Relaxed structures: Fm-3m Pd(111) on C2/m HgCdO2(100)

7 cells of Pd(111) on 2 of HgCdO2(100), with [12-3] along [010]; the film is strained by +2.4% and −5.0% in the plane and +1.6% along its normal. The learned potential PET-MAD placed the film on the substrate, for up to three pairs of terminations. DFT then relaxed up to 6 Å on each side of the interface, with the rest of the substrate held and the rest of the film rigid, and the same atoms of each slab alone.

The strained slab of Fm-3m Pd(111) alone (Pd42), relaxed in r2SCAN+rVV10:
42
Lattice="-6.9265 0 0 -3.4633 -6.4658 0 0 0 25.6" pbc="T T F"
Pd -9.021 -6.057 7.138
Pd -6.548 -5.135 7.137
Pd -4.074 -4.21 7.139
Pd -8.526 -3.288 7.135
Pd -6.053 -2.364 7.139
Pd -3.578 -1.439 7.139
Pd -1.105 -0.514 7.137
Pd -3.7 -5.694 9.421
Pd -8.153 -4.769 9.42
Pd -5.679 -3.846 9.422
Pd -3.205 -2.922 9.421
Pd -7.658 -1.998 9.419
Pd -5.184 -1.075 9.422
Pd -2.71 -0.151 9.421
Pd -7.77 -6.262 11.675
Pd -5.296 -5.338 11.674
Pd -2.822 -4.415 11.675
Pd -7.276 -3.491 11.674
Pd -4.802 -2.567 11.675
Pd -2.328 -1.644 11.674
Pd -6.781 -0.72 11.675
Pd -9.354 -5.911 13.929
Pd -6.881 -4.988 13.929
Pd -4.407 -4.064 13.929
Pd -1.933 -3.14 13.929
Pd -6.386 -2.217 13.929
Pd -3.912 -1.293 13.929
Pd -1.438 -0.369 13.929
Pd -4.019 -5.553 16.183
Pd -8.472 -4.63 16.183
Pd -5.998 -3.706 16.183
Pd -3.524 -2.782 16.183
Pd -1.05 -1.859 16.183
Pd -5.503 -0.935 16.183
Pd -3.029 -0.011 16.183
Pd -8.093 -6.102 18.465
Pd -5.619 -5.178 18.465
Pd -3.146 -4.255 18.465
Pd -7.598 -3.331 18.465
Pd -5.125 -2.407 18.465
Pd -2.651 -1.483 18.465
Pd -7.103 -0.56 18.465
